Relaxed surfaces of K4PtO5 (C2)

Miller indices refer to the conventional cell with roughly a = 11.3 Å, b = 5.4 Å, c = 7.9 Å, beta = 134.1°. A slab's termination, or an adsorbate's site, needn't be the most stable one. Unless it was free, the lattice is the bulk crystal's, which may come from another functional.

A (010) slab (32 K, 40 O and 8 Pt atoms), relaxed in r2SCAN with the first 40 atoms held:
80
Lattice="11.3699 0 0 0.3483 11.3343 0 0 0 24.5133" pbc="T T F"
O 0 0 10.492
O 5.859 5.667 10.492
O 6.56 1.661 10.985
O 10.669 4.006 10.985
O 1.049 7.328 10.985
O 5.158 9.673 10.985
K 1.257 2.221 11.083
K 4.602 3.446 11.083
K 7.116 7.888 11.083
K 10.461 9.113 11.083
O 3.938 0.925 11.215
K 9.125 1.096 11.186
K 8.105 4.571 11.186
O 1.922 4.742 11.215
O 9.797 6.592 11.215
K 3.614 6.763 11.186
K 2.594 10.238 11.186
O 7.781 10.409 11.215
Pt 5.685 0 11.309
Pt 0.174 5.667 11.309
O 5.685 0 13.204
O 0.174 5.667 13.204
O 0.875 1.661 13.697
O 4.984 4.006 13.697
O 6.734 7.328 13.697
O 10.843 9.673 13.697
K 6.942 2.221 13.795
K 10.287 3.446 13.795
K 1.431 7.888 13.795
K 4.776 9.113 13.795
O 9.622 0.925 13.927
K 3.44 1.096 13.898
K 2.42 4.571 13.898
O 7.607 4.742 13.927
O 4.112 6.592 13.927
K 9.299 6.763 13.898
K 8.279 10.238 13.898
O 2.096 10.409 13.927
Pt 0 0 14.021
Pt 5.859 5.667 14.021
O 0.888 1.663 8.356
K 6.932 2.228 8.428
K 10.297 3.439 8.428
O 4.971 4.004 8.356
O 6.747 7.33 8.356
K 1.421 7.895 8.428
K 4.787 9.106 8.428
O 10.83 9.671 8.356
O 9.646 0.909 8.519
O 7.584 4.758 8.519
O 4.135 6.576 8.519
O 2.073 10.425 8.519
Pt 0 0 8.613
K 3.472 1.053 8.576
K 2.388 4.614 8.576
Pt 5.859 5.667 8.613
K 9.331 6.72 8.576
K 8.247 10.281 8.576
O 5.685 0 9.264
O 0.174 5.667 9.264
O 0 0 15.941
O 5.859 5.667 15.941
K 1.242 2.26 16.445
K 4.617 3.407 16.445
K 7.101 7.928 16.445
K 10.476 9.074 16.445
Pt 5.685 0 16.547
O 3.982 0.869 16.531
K 9.078 1.156 16.53
O 6.544 1.689 16.502
O 10.685 3.978 16.502
K 8.151 4.511 16.53
O 1.877 4.798 16.531
Pt 0.174 5.667 16.546
O 9.841 6.537 16.531
K 3.567 6.823 16.53
O 1.033 7.356 16.502
O 5.174 9.645 16.502
K 2.64 10.178 16.53
O 7.736 10.465 16.531

A (11-1) slab (24 K, 30 O and 6 Pt atoms, net moment 3 μB), relaxed in r2SCAN with the first 24 atoms held:
60
Lattice="6.2988 0 0 -2.0213 12.4067 0 0 0 29.0557" pbc="T T F"
O 1.926 3.728 12.253
K 2.806 6.194 12.331
O 0.915 9.931 12.253
K 1.796 12.397 12.331
K 0.537 1.695 13.148
K -0.473 7.898 13.148
O 5.169 5.527 14.021
O 4.158 11.731 14.021
K 3.654 3.374 14.154
K 2.643 9.578 14.154
O 2.347 0.372 14.564
O 1.336 6.575 14.564
O -0.244 3.233 15.227
Pt 0.407 5.023 15.162
O -1.255 9.436 15.227
Pt -0.604 11.226 15.162
K 4.575 0.378 15.968
K 3.564 6.581 15.968
O 2.024 4.45 16.148
O 1.013 10.653 16.148
O -0.41 5.719 16.725
O -1.42 11.922 16.725
K 1.481 1.981 16.803
K 0.471 8.185 16.803
K 5.136 3.987 8.405
K 0.779 12.267 8.89
O 3.525 2.289 9.013
K 1.828 5.794 8.967
O 0.221 9.909 9.549
O 1.076 3.517 9.61
K 4.898 8.079 9.699
K 5.856 1.317 9.882
O 2.698 10.894 10.086
O 3.616 4.761 10.227
Pt 2.712 2.98 10.636
O 1.025 7.549 10.616
Pt 1.73 9.35 10.652
O 1.898 1.213 10.954
K -1.385 10.922 11.545
K -0.432 4.563 11.639
O 3.338 8.712 11.642
O 4.315 2.443 11.654
K 4.532 3.775 17.729
K 3.375 10.254 18.114
O 3.864 1.298 18.404
O 2.866 7.689 18.534
K 0.14 11.196 18.56
K 1.303 5.228 18.704
O -0.976 8.744 19.048
O -0.11 2.508 19.402
Pt 4.448 7.115 19.433
O 3.673 5.428 19.718
O -1.894 12.241 19.677
Pt 4.993 0.933 19.815
O 1.872 11.743 20.247
O -0.317 6.56 20.383
K 1.252 8.642 20.548
K 1.944 1.257 20.844
K 5.289 4.191 21.263
O 4.56 1.678 21.419
